Relaxed point defects in MgB4 (Pnma)

Each is one defect in a periodic cell, named by the atoms that it adds and removes. Nearby atoms may have rearranged, and its site needn't be the most stable one. Unless it was free, the lattice is the bulk crystal's, which may come from another functional.

One interstitial Mg atom (B96Mg25, charge +2), loosely relaxed in r2SCAN:
121
Lattice="-5.4849 -4.3797 -7.3971 5.4849 -4.3797 -7.3971 0 -8.7593 7.3971" pbc="T T T"
B -0.334 -9.915 -12.124
B 0.707 -8.501 -11.574
B -0.718 -10.688 -10.583
B -0.731 -9.007 -10.616
B -0.726 -6.296 -10.608
B 0.295 -12.048 -10.005
B -1.522 -7.651 -9.957
B 0.297 -7.655 -10.026
B 1.219 -7.658 -8.552
Mg -0.557 -13.798 -8.515
B 1.216 -12.056 -8.519
B -2.445 -7.664 -8.482
B 3.027 -7.669 -8.485
Mg -0.255 -9.782 -8.413
Mg -0.247 -5.449 -8.407
B 2 -10.696 -7.86
B 2 -9.018 -7.873
B -3.435 -6.298 -7.873
B 2.004 -6.309 -7.874
B -2.094 -12.823 -6.881
B -2.058 -11.173 -6.908
B -2.012 -8.498 -6.929
B 3.429 -8.521 -6.921
B 3.394 -6.87 -6.895
B -1.989 -6.828 -6.924
B -1.954 -4.119 -6.907
B 3.497 -4.129 -6.913
Mg 0.508 -15.174 -6.503
Mg -4.981 -4.472 -6.49
Mg 0.267 -7.631 -6.365
Mg 0.241 -11.869 -6.334
B 2.433 -9.861 -6.311
B -3.052 -9.824 -6.306
B -1.234 -9.842 -6.252
B -2.969 -5.492 -6.294
B 2.424 -5.47 -6.3
B -1.293 -14.13 -6.217
B 4.19 -5.562 -6.224
B -1.185 -5.481 -6.244
B 1.543 -14.194 -4.795
B -3.979 -9.846 -4.834
B -0.303 -9.841 -4.775
B 1.509 -9.842 -4.838
B -3.946 -5.494 -4.792
B -0.284 -5.473 -4.771
B 1.519 -5.474 -4.825
B -0.326 -14.145 -4.726
Mg -2.509 -12.005 -4.679
Mg 3.041 -11.993 -4.721
Mg -2.472 -7.682 -4.725
Mg 2.96 -7.693 -4.7
Mg -2.483 -3.267 -4.701
Mg 3.02 -3.28 -4.724
B 0.709 -15.561 -4.18
B -4.762 -8.503 -4.153
B 0.713 -8.493 -4.167
B -4.758 -6.836 -4.152
B 0.728 -6.819 -4.156
B 0.731 -4.121 -4.167
B 0.736 -12.845 -4.148
B 0.735 -11.178 -4.145
B 4.726 -8.999 -3.28
B -0.71 -13.372 -3.191
B -0.724 -10.68 -3.215
B 4.761 -10.685 -3.203
B -0.727 -9.006 -3.22
B -0.722 -6.313 -3.226
B -0.713 -4.639 -3.219
Mg -3.013 -14.243 -2.687
Mg 2.481 -14.131 -2.671
Mg 2.431 -9.913 -2.681
Mg -3.021 -9.807 -2.682
Mg -2.961 -5.49 -2.655
Mg 2.488 -5.465 -2.67
B 0.318 -12.02 -2.591
B -1.525 -7.653 -2.559
B 0.291 -7.664 -2.605
B 3.957 -7.653 -2.556
B -1.517 -3.286 -2.568
B 0.302 -3.288 -2.624
B -1.493 -12.025 -2.54
B 3.984 -12.038 -2.537
B -4.23 -12.031 -1.085
B -2.393 -12.038 -1.075
B 1.245 -12.03 -1.119
B 3.064 -12.036 -1.065
B -2.454 -7.654 -1.086
B 1.211 -7.66 -1.132
B 3.023 -7.652 -1.073
B 1.225 -3.268 -1.132
Mg -0.508 -1.53 -1.122
Mg -0.256 -9.846 -1.021
Mg -0.248 -5.544 -1.029
B -3.346 -13.397 -0.517
B 2.034 -13.382 -0.452
B -3.329 -10.671 -0.525
B -3.436 -9.018 -0.469
B 2.002 -9.003 -0.461
B 2.001 -6.298 -0.468
B 2.009 -4.621 -0.465
B 2.036 -10.687 -0.448
B -1.951 -11.192 0.49
B 3.501 -11.185 0.488
B -1.987 -8.482 0.471
B -2.014 -6.815 0.464
Mg 0.292 -12.028 1.036
Mg 0.275 -7.684 1.05
B -2.959 -9.812 1.104
B -1.178 -9.823 1.147
B 2.427 -9.841 1.104
B -1.232 -5.475 1.132
Mg 0.244 -3.452 1.051
B -0.277 -9.83 2.619
B 1.519 -9.85 2.573
B -0.305 -5.477 2.612
B 0.733 -11.202 3.225
B 0.735 -8.495 3.264
B 0.723 -6.817 3.251
B -0.746 -10.702 4.112
B -0.704 -9.013 4.199
B 0.316 -7.653 4.831

One interstitial B atom (B97Mg24, charge +1), relaxed in r2SCAN:
121
Lattice="-5.4849 -4.3797 -7.3971 5.4849 -4.3797 -7.3971 0 -8.7593 7.3971" pbc="T T T"
B -0.341 -9.838 -12.175
B 0.671 -8.47 -11.557
B -0.762 -10.675 -10.613
B -0.752 -9.007 -10.608
B -0.72 -6.294 -10.607
B 0.276 -12.025 -9.994
B 0.271 -7.655 -9.983
B -1.534 -7.638 -9.965
B 1.204 -12.011 -8.521
B -2.454 -7.7 -8.506
B 1.206 -7.648 -8.532
B 3.021 -7.634 -8.488
Mg -0.255 -14.195 -8.426
Mg -0.217 -9.903 -8.444
Mg -0.276 -5.469 -8.372
B 2.017 -10.661 -7.876
B 2.015 -8.991 -7.877
B 1.998 -6.295 -7.862
B -3.438 -6.323 -7.845
B -1.914 -8.61 -7.063
B -2.042 -12.9 -6.922
B -2.052 -11.244 -6.905
B 3.457 -8.477 -6.932
B -1.934 -6.95 -6.944
B 3.458 -6.806 -6.929
B 3.461 -4.113 -6.929
Mg 0.247 -16.324 -6.359
Mg 0.227 -12.055 -6.364
Mg 0.332 -7.764 -6.377
B -1.228 -14.233 -6.261
B -3.035 -9.866 -6.33
B -1.206 -9.909 -6.291
B 2.442 -9.816 -6.314
B 2.435 -5.457 -6.307
B 4.251 -5.458 -6.261
B -1.373 -5.459 -6.21
B -3.124 -6.25 -6.064
B -3.155 -4.705 -6.117
B 1.481 -5.46 -4.852
B -0.3 -14.215 -4.779
B 1.515 -14.225 -4.825
B -3.971 -9.837 -4.835
B -0.295 -9.848 -4.792
B 1.513 -9.832 -4.837
B -4.013 -5.45 -4.78
B -0.345 -5.455 -4.788
Mg -2.514 -12.086 -4.719
Mg 2.976 -11.99 -4.718
Mg -2.374 -8.015 -4.749
Mg 2.985 -7.637 -4.725
Mg 2.98 -3.312 -4.72
Mg -2.394 -2.943 -4.736
B 0.723 -12.867 -4.164
B 0.727 -11.188 -4.168
B -4.785 -8.485 -4.158
B 0.712 -8.487 -4.165
B -4.819 -6.822 -4.182
B 0.693 -6.808 -4.183
B 0.69 -4.109 -4.178
B 0.704 -15.567 -4.147
B -0.72 -13.383 -3.215
B -0.72 -10.686 -3.231
B 4.754 -10.679 -3.229
B -0.731 -9.014 -3.222
B 4.759 -9 -3.224
B -0.745 -6.306 -3.234
B -0.742 -4.616 -3.228
B -0.727 -1.908 -3.205
Mg -2.976 -14.261 -2.664
Mg 2.499 -9.825 -2.673
Mg -2.946 -5.455 -2.691
Mg 2.468 -5.497 -2.681
Mg 2.472 -14.138 -2.636
B -1.519 -12.028 -2.574
B 0.292 -12.03 -2.607
B 3.963 -12.023 -2.558
Mg -3.001 -9.901 -2.648
B -1.532 -7.654 -2.555
B 0.28 -7.659 -2.611
B 3.946 -7.658 -2.556
B -1.529 -3.26 -2.552
B 0.285 -3.274 -2.603
B -4.247 -12.006 -1.152
B -2.447 -11.982 -1.113
B 1.209 -12.035 -1.135
B 3.026 -12.038 -1.085
B 1.205 -7.673 -1.131
B 3.024 -7.673 -1.079
B -2.46 -7.643 -1.082
B 1.234 -3.29 -1.144
Mg -0.231 -9.784 -1.043
Mg -0.253 -5.487 -1.039
Mg -0.244 -1.083 -0.999
B -3.436 -13.353 -0.476
B 1.996 -13.38 -0.455
B 2.009 -10.69 -0.473
B -3.457 -10.642 -0.474
B -3.487 -8.97 -0.456
B 2.007 -9.02 -0.468
B 1.998 -6.336 -0.464
B 2.035 -4.664 -0.489
B -1.937 -12.749 0.44
B -1.923 -11.086 0.355
B 3.458 -11.203 0.474
B -2.05 -8.444 0.494
B -2.038 -6.786 0.474
Mg 0.326 -11.92 1.029
Mg 0.227 -7.629 1.031
Mg 0.241 -3.364 1.028
B 2.437 -9.861 1.092
B -3.039 -9.815 1.079
B -1.21 -9.779 1.122
B -1.224 -5.445 1.127
B -0.296 -9.826 2.618
B 1.513 -9.849 2.57
B -0.3 -5.456 2.608
B 0.717 -11.188 3.244
B 0.721 -8.486 3.233
B 0.72 -6.808 3.227
B -0.72 -8.994 4.182
B 0.291 -7.641 4.787

One interstitial B atom (B97Mg24, charge -3), loosely relaxed in r2SCAN:
121
Lattice="-5.4849 -4.3797 -7.3971 5.4849 -4.3797 -7.3971 0 -8.7593 7.3971" pbc="T T T"
B -0.296 -9.868 -12.166
B 0.727 -8.502 -11.569
B -0.707 -10.691 -10.609
B -0.699 -9.019 -10.611
B -0.726 -6.3 -10.61
B 0.298 -12.049 -9.999
B -1.52 -7.671 -9.962
B 0.293 -7.658 -10
B 1.225 -12.04 -8.526
B -2.449 -7.68 -8.491
B 1.223 -7.652 -8.53
B 3.028 -7.638 -8.491
Mg -0.246 -14.267 -8.419
Mg -0.209 -9.856 -8.416
Mg -0.272 -5.349 -8.445
B 2.031 -10.679 -7.868
B 2.022 -9.001 -7.867
B -3.473 -6.337 -7.868
B 1.999 -6.281 -7.861
B -3.47 -4.667 -7.86
B -1.993 -12.874 -6.943
B -2.001 -11.202 -6.944
B -2.012 -8.516 -6.941
B 3.467 -8.489 -6.927
B -2.039 -6.859 -6.908
B 3.458 -6.816 -6.928
B -2.068 -4.156 -6.876
B 3.508 -4.104 -6.909
Mg 0.238 -16.388 -6.385
Mg 0.254 -12.087 -6.367
Mg 0.223 -7.616 -6.403
B -1.189 -14.223 -6.281
B -3.022 -9.86 -6.314
B -1.205 -9.856 -6.292
B 2.449 -9.838 -6.308
B -3.067 -5.542 -6.302
B -1.238 -5.505 -6.261
B 2.448 -5.474 -6.318
B 4.264 -5.478 -6.244
Mg 0.505 -3.845 -6.224
B -0.295 -14.239 -4.783
B 1.528 -14.214 -4.806
Mg -2.524 -12.092 -4.755
B -3.956 -9.856 -4.838
B -0.296 -9.858 -4.822
B 1.519 -9.856 -4.825
B -3.966 -5.494 -4.82
B 1.529 -5.503 -4.806
Mg 2.965 -12.072 -4.724
Mg -2.524 -7.693 -4.724
Mg 2.968 -7.703 -4.712
B -0.308 -5.501 -4.746
Mg -2.502 -3.257 -4.684
Mg 3.06 -3.144 -4.722
B 0.726 -15.585 -4.169
B -4.77 -8.507 -4.176
B 0.69 -8.503 -4.198
B -4.76 -6.835 -4.152
B 0.715 -6.844 -4.18
B 0.707 -12.878 -4.13
B 0.699 -11.204 -4.148
B 0.775 -4.149 -4.073
B -0.783 -10.675 -3.263
B -0.777 -9.003 -3.306
B -0.706 -1.937 -3.257
B -0.744 -13.388 -3.232
B 4.783 -10.703 -3.225
B 4.768 -9.026 -3.223
B -0.716 -6.302 -3.198
B -0.706 -4.643 -3.198
Mg -3.01 -14.183 -2.674
Mg -3 -9.954 -2.664
Mg 2.51 -9.995 -2.677
Mg -2.971 -5.472 -2.671
Mg 2.548 -5.444 -2.679
Mg 2.503 -14.166 -2.646
B 3.994 -12.078 -2.575
B -1.594 -12.047 -2.61
B 0.209 -11.979 -2.578
B 3.969 -7.663 -2.575
B -1.528 -7.65 -2.576
B 0.305 -7.642 -2.641
B -1.515 -3.274 -2.56
B 0.298 -3.281 -2.591
Mg -0.216 -9.397 -1.162
B -4.288 -12.071 -1.136
B -2.498 -12.056 -1.09
B 3.193 -12.11 -1.056
B -2.451 -7.661 -1.087
B 1.253 -7.654 -1.141
B 3.056 -7.644 -1.102
B 1.219 -3.297 -1.124
Mg -0.217 -5.422 -1.009
Mg -0.299 -0.951 -1.033
B 0.754 -11.76 -0.894
B 1.99 -13.314 -0.501
B -3.539 -10.682 -0.454
B 2.089 -10.708 -0.534
B -3.482 -9.026 -0.473
B 2.09 -9.021 -0.507
B 2.036 -6.305 -0.479
B 2.029 -4.64 -0.474
B -0.554 -11.124 -0.014
B 3.514 -11.2 0.436
B -2.025 -8.492 0.481
B -2.024 -6.826 0.479
B -2.138 -11.284 0.555
B -1.109 -9.882 1.021
B 2.473 -9.847 1.049
Mg 0.247 -7.616 1.03
Mg 0.235 -3.191 1.019
B -3.042 -9.848 1.086
B -1.215 -5.467 1.126
B 1.546 -9.864 2.542
B -0.26 -9.891 2.565
B -0.289 -5.474 2.606
B 0.753 -11.231 3.215
B 0.732 -8.512 3.195
B 0.741 -6.838 3.21
B -0.703 -9.024 4.116
B 0.328 -7.674 4.753

Mg in place of one B atom (B95Mg25, charge +1, atomic moments summing to 1.1 μB), loosely relaxed in r2SCAN:
120
Lattice="-5.4849 -4.3797 -7.3971 5.4849 -4.3797 -7.3971 0 -8.7593 7.3971" pbc="T T T"
B -0.305 -9.884 -12.199
B 0.676 -8.533 -11.705
B -0.74 -10.714 -10.651
B -0.678 -9.033 -10.632
B 0.298 -12.045 -10.015
B -1.5 -7.667 -9.981
Mg 0.919 -7.64 -9.807
B 1.223 -12.043 -8.53
B -2.47 -7.673 -8.533
Mg -0.228 -14.2 -8.433
Mg -0.281 -9.857 -8.391
B 3.042 -7.67 -8.408
Mg -0.317 -5.423 -8.408
B -3.485 -6.322 -7.901
B 2.032 -10.719 -7.825
B 2.095 -9.066 -7.8
B 1.275 -7.683 -7.842
B 2.069 -6.277 -7.804
B -2.064 -6.829 -6.951
B -2.045 -12.875 -6.946
B -2.041 -11.201 -6.932
B -2.066 -8.514 -6.947
B 3.555 -8.52 -6.898
B 3.538 -6.815 -6.91
B -2.04 -4.134 -6.935
B 3.487 -4.105 -6.918
Mg 0.225 -16.417 -6.461
Mg 0.214 -12.048 -6.381
B -1.234 -14.206 -6.292
B -3.061 -9.863 -6.313
B 2.512 -9.892 -6.274
B -1.246 -9.847 -6.264
B -3.058 -5.492 -6.344
B -1.251 -5.491 -6.271
B 4.29 -5.458 -6.264
B 2.485 -5.433 -6.271
Mg -0.034 -7.64 -6.152
B 1.503 -14.204 -4.922
B -3.99 -5.506 -4.909
B -0.315 -14.187 -4.827
Mg 2.998 -11.974 -4.767
B -3.967 -9.877 -4.83
B -0.285 -9.838 -4.793
B 1.542 -9.847 -4.827
B -0.309 -5.477 -4.791
B 1.517 -5.455 -4.816
Mg -2.508 -12.077 -4.733
Mg -2.587 -7.761 -4.732
Mg 2.957 -7.641 -4.733
Mg -2.576 -3.277 -4.733
Mg 2.982 -3.273 -4.725
B 0.669 -15.547 -4.324
B 0.719 -12.859 -4.217
B 0.734 -11.184 -4.176
B -4.773 -8.529 -4.167
B -4.778 -6.847 -4.202
B 0.679 -4.12 -4.166
B 0.749 -8.498 -4.141
B 0.743 -6.806 -4.134
B -0.692 -15.053 -3.255
B -0.738 -13.375 -3.273
B -0.698 -10.686 -3.226
B 4.769 -10.7 -3.222
B -0.706 -9.017 -3.224
B 4.775 -9.027 -3.223
B -0.728 -6.322 -3.237
B -0.776 -4.643 -3.232
B -0.782 -1.935 -3.236
Mg -2.96 -14.265 -2.697
Mg 2.477 -13.962 -2.71
Mg -2.966 -9.913 -2.683
Mg 2.513 -9.833 -2.671
Mg -2.992 -5.715 -2.708
Mg 2.539 -5.433 -2.679
B -1.513 -12.036 -2.58
B 0.303 -12.047 -2.628
B 3.961 -12.034 -2.57
B -1.524 -7.674 -2.585
B 0.283 -7.659 -2.599
B 3.961 -7.674 -2.572
B -1.614 -3.286 -2.577
B 0.226 -3.291 -2.604
B -4.263 -12.049 -1.159
B 1.188 -3.29 -1.151
B -2.449 -12.052 -1.111
B 1.214 -12.051 -1.133
B 3.032 -12.041 -1.088
B -2.446 -7.669 -1.106
B 1.204 -7.665 -1.134
B 3.02 -7.663 -1.104
Mg -0.235 -9.86 -1.031
Mg -0.234 -5.489 -1.037
Mg -0.241 -1.116 -1.046
B -3.476 -13.399 -0.496
B -3.464 -10.698 -0.493
B 2.013 -10.694 -0.477
B -3.45 -9.018 -0.497
B 1.999 -9.013 -0.476
B 1.999 -6.318 -0.479
B 1.989 -4.637 -0.482
B 2.014 -13.377 -0.426
B -1.985 -8.52 0.435
B -2.029 -11.216 0.457
B 3.471 -11.188 0.458
B -1.97 -6.847 0.459
Mg 0.207 -12.031 1.033
B -3.025 -9.834 1.05
Mg 0.262 -7.688 1.022
Mg 0.278 -3.284 1.022
B -1.219 -9.87 1.112
B 2.436 -9.857 1.083
B -1.17 -5.506 1.141
B -0.314 -9.86 2.599
B 1.501 -9.871 2.562
B -0.282 -5.504 2.618
B 0.68 -11.207 3.232
B 0.71 -8.517 3.223
B 0.726 -6.843 3.23
B -0.736 -9.014 4.157
B 0.29 -7.678 4.78

Mg in place of one B atom (B95Mg25, charge +3), loosely relaxed in r2SCAN:
120
Lattice="-5.4849 -4.3797 -7.3971 5.4849 -4.3797 -7.3971 0 -8.7593 7.3971" pbc="T T T"
B -0.329 -9.859 -12.171
B 0.702 -8.542 -11.596
B -0.761 -10.727 -10.664
B -0.673 -9.041 -10.575
B -0.664 -6.289 -10.586
B 0.293 -12.053 -10.037
B -1.493 -7.666 -9.93
Mg 0.849 -7.665 -9.531
B 1.222 -12.066 -8.552
B -2.476 -7.664 -8.522
B 3.15 -7.657 -8.48
Mg -0.244 -14.256 -8.435
Mg -0.387 -10.135 -8.426
Mg -0.386 -5.179 -8.427
B 2.095 -9.107 -7.92
B -3.491 -6.319 -7.895
B 2.086 -6.218 -7.901
B 2.023 -10.754 -7.834
B 1.632 -7.67 -7.523
B -2.079 -8.519 -6.953
B -2.041 -12.88 -6.929
B -2.051 -11.205 -6.92
B 3.491 -8.51 -6.941
B -2.08 -6.821 -6.945
B 3.486 -6.808 -6.938
B -2.046 -4.128 -6.921
Mg 0.27 -16.409 -6.388
Mg 0.229 -12.118 -6.372
B -1.225 -14.218 -6.269
B -3.077 -9.866 -6.32
B 2.473 -9.932 -6.314
B -1.253 -9.846 -6.273
B -3.067 -5.481 -6.331
B -1.251 -5.489 -6.275
B 2.466 -5.39 -6.294
Mg -0.089 -7.648 -6.19
B 4.256 -5.449 -6.238
B 1.507 -14.218 -4.902
B -3.995 -9.87 -4.85
B 1.522 -9.852 -4.867
B -4.009 -5.494 -4.901
B 1.515 -5.462 -4.851
B -0.309 -14.227 -4.789
Mg 3.014 -11.988 -4.769
B -0.302 -9.844 -4.808
B -0.304 -5.473 -4.808
Mg -2.513 -12.069 -4.729
Mg -2.608 -7.785 -4.744
Mg 2.951 -7.639 -4.727
Mg -2.565 -3.282 -4.718
Mg 3.028 -3.243 -4.713
B 0.713 -15.548 -4.203
B 0.715 -12.865 -4.218
B 0.721 -11.189 -4.207
B -4.804 -8.527 -4.193
B 0.738 -8.505 -4.175
B -4.805 -6.848 -4.219
B 0.737 -6.809 -4.167
B 0.702 -4.121 -4.183
B -0.737 -13.366 -3.273
B -0.721 -6.323 -3.25
B -0.755 -4.644 -3.252
B -0.698 -10.684 -3.232
B 4.757 -10.704 -3.227
B -0.711 -9.016 -3.241
B 4.763 -9.032 -3.22
B -0.753 -1.935 -3.247
Mg -2.973 -14.257 -2.691
Mg 2.474 -13.998 -2.735
Mg -2.986 -9.91 -2.689
Mg 2.489 -9.839 -2.687
Mg -2.998 -5.702 -2.749
Mg 2.504 -5.422 -2.695
B -1.511 -12.034 -2.581
B 0.316 -12.033 -2.644
B 3.96 -12.042 -2.574
B -1.526 -7.675 -2.603
B 0.291 -7.663 -2.62
B 3.952 -7.678 -2.572
B -1.566 -3.285 -2.616
B 0.256 -3.293 -2.62
B -4.269 -12.047 -1.152
B 1.185 -3.289 -1.162
B -2.446 -12.05 -1.107
B 1.224 -12.021 -1.146
B 3.045 -12.03 -1.095
B -2.444 -7.679 -1.125
B 1.211 -7.669 -1.148
B 3.033 -7.663 -1.099
Mg -0.237 -5.504 -1.051
Mg -0.24 -9.833 -1.045
Mg -0.242 -1.074 -1.041
B -3.48 -13.394 -0.493
B -3.46 -10.702 -0.491
B 2.028 -10.683 -0.482
B -3.449 -9.026 -0.502
B 2.013 -9.009 -0.481
B 2.001 -6.32 -0.491
B 1.988 -4.638 -0.489
B 2.015 -13.33 -0.421
B -1.982 -8.524 0.433
B -1.966 -6.852 0.434
B 3.502 -12.85 0.471
B -2.03 -11.213 0.465
B 3.484 -11.182 0.459
Mg 0.28 -7.699 1.017
Mg 0.261 -3.294 1.002
Mg 0.233 -11.954 1.05
B -1.214 -9.869 1.113
B 2.44 -9.856 1.087
B -3.026 -9.842 1.061
B -1.222 -5.494 1.14
B -0.297 -9.86 2.596
B 1.515 -9.861 2.559
B -0.32 -5.499 2.613
B 0.709 -11.203 3.233
B 0.711 -8.51 3.217
B 0.706 -6.836 3.217
B -0.728 -9.017 4.155
B 0.29 -7.671 4.776

Mg in place of one B atom (B95Mg25, charge -1), loosely relaxed in r2SCAN:
120
Lattice="-5.4849 -4.3797 -7.3971 5.4849 -4.3797 -7.3971 0 -8.7593 7.3971" pbc="T T T"
B -0.267 -9.897 -12.223
B 0.682 -8.521 -11.752
B -0.726 -10.704 -10.66
B -0.698 -9.027 -10.687
B 0.311 -12.038 -10.003
B -1.527 -7.667 -10.045
Mg 0.83 -7.644 -9.879
B 1.238 -12.027 -8.515
B -2.464 -7.678 -8.549
Mg -0.196 -14.161 -8.433
Mg -0.226 -9.684 -8.402
B 3.015 -7.673 -8.379
Mg -0.262 -5.624 -8.418
B 1.217 -7.68 -7.964
B -3.467 -6.323 -7.905
B 2.042 -10.69 -7.803
B 2.028 -4.643 -7.82
B 2.08 -9.026 -7.695
B 2.062 -6.314 -7.716
B -2.028 -12.865 -6.957
B -2.034 -6.835 -6.962
B -2.018 -11.196 -6.938
B -2.039 -8.507 -6.947
B 3.576 -8.518 -6.867
B 3.558 -6.817 -6.891
B -2.028 -4.138 -6.942
B 3.507 -4.106 -6.923
Mg 0.231 -16.423 -6.489
Mg 0.23 -12.009 -6.38
B -3.037 -5.503 -6.355
B -1.216 -14.19 -6.311
B -3.031 -9.859 -6.31
B -1.219 -9.845 -6.27
B -1.232 -5.493 -6.281
B 4.325 -5.459 -6.276
B 2.53 -5.434 -6.25
B 2.56 -9.884 -6.232
Mg 0.068 -7.647 -6.19
B -0.296 -14.159 -4.851
B 1.513 -14.194 -4.933
B -3.964 -5.511 -4.914
Mg 2.999 -12.007 -4.762
B -3.933 -9.876 -4.82
B -0.261 -9.832 -4.788
B 1.569 -9.849 -4.797
B -0.299 -5.483 -4.791
B 1.531 -5.448 -4.808
Mg -2.485 -12.085 -4.731
Mg -2.547 -7.705 -4.729
Mg 2.981 -7.635 -4.722
Mg -2.59 -3.273 -4.724
Mg 2.963 -3.288 -4.743
B 0.668 -15.552 -4.372
B 0.735 -12.856 -4.21
B 0.754 -11.182 -4.153
B -4.737 -8.525 -4.151
B -4.746 -6.842 -4.191
B 0.682 -4.119 -4.169
B 0.77 -8.491 -4.131
B 0.76 -6.801 -4.128
B -0.72 -15.059 -3.304
B -0.735 -13.381 -3.279
B -0.689 -10.682 -3.224
B 4.795 -10.701 -3.218
B -0.691 -9.01 -3.22
B 4.798 -9.028 -3.221
B -0.715 -6.314 -3.233
B -0.765 -4.639 -3.226
B -0.776 -1.938 -3.235
Mg -2.94 -14.303 -2.714
Mg 2.479 -14.004 -2.688
Mg -2.936 -9.902 -2.688
Mg 2.55 -9.844 -2.666
Mg -2.99 -5.662 -2.673
Mg 2.565 -5.398 -2.682
B 0.303 -12.055 -2.615
B -1.502 -12.03 -2.583
B 3.976 -12.036 -2.574
B -1.511 -7.662 -2.577
B 0.294 -7.652 -2.594
B 3.981 -7.673 -2.577
B 0.24 -3.289 -2.607
B -1.603 -3.287 -2.547
B -4.244 -12.05 -1.166
B -2.437 -12.052 -1.115
B 1.224 -12.062 -1.122
B 3.039 -12.052 -1.09
B 1.219 -7.659 -1.134
B 3.031 -7.659 -1.109
B -2.432 -7.648 -1.096
B 1.197 -3.289 -1.143
Mg -0.212 -9.886 -1.028
Mg -0.23 -5.466 -1.025
Mg -0.232 -1.138 -1.049
B -3.458 -13.403 -0.503
B -3.451 -10.693 -0.501
B 2.025 -10.695 -0.478
B -3.43 -9.01 -0.503
B 2.012 -9.011 -0.481
B 2.016 -6.312 -0.477
B 2.004 -4.633 -0.477
B 3.492 -11.185 0.449
B -1.966 -8.517 0.428
B -2.018 -11.218 0.455
B -1.957 -6.844 0.476
Mg 0.205 -12.097 1.012
B -3.013 -9.824 1.038
Mg 0.271 -7.676 1.022
Mg 0.282 -3.257 1.036
B -1.207 -9.871 1.108
B 2.453 -9.853 1.074
B -1.136 -5.511 1.157
B -0.312 -9.857 2.596
B 1.505 -9.876 2.551
B -0.242 -5.502 2.626
B 0.68 -11.21 3.214
B 0.727 -8.521 3.221
B 0.755 -6.846 3.235
B -0.723 -9.017 4.156
B 0.306 -7.685 4.778

Mg in place of one B atom (B95Mg25, charge +2, atomic moments summing to 0.5 μB), loosely relaxed in r2SCAN:
120
Lattice="-5.4849 -4.3797 -7.3971 5.4849 -4.3797 -7.3971 0 -8.7593 7.3971" pbc="T T T"
B -0.316 -9.857 -12.174
B 0.714 -8.536 -11.582
B -0.766 -10.725 -10.671
B -0.674 -9.038 -10.574
B -0.667 -6.289 -10.582
B 0.288 -12.058 -10.036
B -1.502 -7.664 -9.936
Mg 0.817 -7.664 -9.514
B 1.219 -12.068 -8.551
B -2.489 -7.667 -8.516
B 3.155 -7.662 -8.481
Mg -0.241 -14.259 -8.436
Mg -0.393 -10.153 -8.433
Mg -0.391 -5.165 -8.433
B 2.094 -9.111 -7.924
B -3.498 -6.318 -7.892
B 2.092 -6.216 -7.908
B 2.021 -10.755 -7.836
B 1.645 -7.669 -7.517
B -2.081 -8.515 -6.952
B -2.039 -12.877 -6.93
B -2.049 -11.206 -6.92
B 3.491 -8.509 -6.941
B -2.082 -6.822 -6.948
B 3.49 -6.81 -6.939
B -2.048 -4.128 -6.922
Mg 0.277 -16.411 -6.38
Mg 0.231 -12.128 -6.369
B -1.222 -14.218 -6.27
B -3.073 -9.865 -6.318
B 2.474 -9.934 -6.317
B -1.252 -9.844 -6.272
B -3.07 -5.481 -6.334
B -1.254 -5.489 -6.274
B 2.471 -5.386 -6.299
Mg -0.086 -7.648 -6.189
B 4.261 -5.45 -6.24
B 1.507 -14.215 -4.902
B 1.524 -9.854 -4.866
B -4.005 -5.498 -4.898
B 1.516 -5.459 -4.853
B -0.299 -14.222 -4.79
Mg 3.009 -12.001 -4.77
B -3.99 -9.872 -4.845
B -0.297 -9.843 -4.808
B -0.302 -5.474 -4.808
Mg -2.512 -12.07 -4.726
Mg -2.61 -7.768 -4.738
Mg 2.951 -7.637 -4.725
Mg -2.571 -3.287 -4.715
Mg 3.033 -3.244 -4.711
B 0.725 -15.551 -4.19
B 0.719 -12.864 -4.21
B 0.724 -11.189 -4.202
B -4.801 -8.527 -4.189
B 0.744 -8.503 -4.174
B -4.801 -6.848 -4.215
B 0.743 -6.809 -4.167
B 0.704 -4.119 -4.187
B -0.742 -13.367 -3.279
B -0.718 -6.321 -3.251
B -0.751 -4.645 -3.254
B -0.704 -10.681 -3.237
B 4.754 -10.706 -3.232
B -0.71 -9.015 -3.245
B 4.757 -9.034 -3.224
B -0.752 -1.934 -3.248
Mg -3 -5.691 -2.757
Mg -2.973 -14.276 -2.693
Mg 2.472 -14.014 -2.74
Mg -2.983 -9.911 -2.691
Mg 2.493 -9.84 -2.688
Mg 2.505 -5.402 -2.696
B -1.514 -12.029 -2.581
B 0.309 -12.031 -2.641
B 3.957 -12.044 -2.579
B -1.524 -7.671 -2.604
B 0.292 -7.665 -2.621
B 3.952 -7.68 -2.574
B -1.561 -3.286 -2.618
B 0.258 -3.294 -2.621
B -4.271 -12.047 -1.153
B 1.177 -3.289 -1.153
B -2.451 -12.051 -1.105
B 1.221 -12.021 -1.142
B 3.042 -12.033 -1.097
B -2.445 -7.68 -1.126
B 1.211 -7.668 -1.147
B 3.028 -7.663 -1.098
Mg -0.239 -5.5 -1.051
Mg -0.238 -9.837 -1.048
Mg -0.243 -1.073 -1.043
B -3.483 -13.395 -0.493
B -3.464 -10.701 -0.491
B 2.028 -10.681 -0.482
B -3.449 -9.028 -0.504
B 2.012 -9.01 -0.479
B 1.996 -6.318 -0.487
B 1.981 -4.638 -0.483
B 2.016 -13.333 -0.422
B -1.98 -8.525 0.427
B -1.963 -6.855 0.433
B 3.509 -12.849 0.468
B -2.032 -11.214 0.464
B 3.49 -11.183 0.457
Mg 0.278 -7.696 1.017
Mg 0.257 -3.28 1.008
Mg 0.231 -11.956 1.052
B -1.215 -9.871 1.111
B 2.445 -9.856 1.084
B -3.028 -9.837 1.056
B -1.222 -5.496 1.141
B -0.298 -9.858 2.596
B 1.515 -9.862 2.558
B -0.316 -5.497 2.612
B 0.711 -11.203 3.23
B 0.713 -8.511 3.218
B 0.709 -6.837 3.218
B -0.729 -9.018 4.155
B 0.287 -7.673 4.775
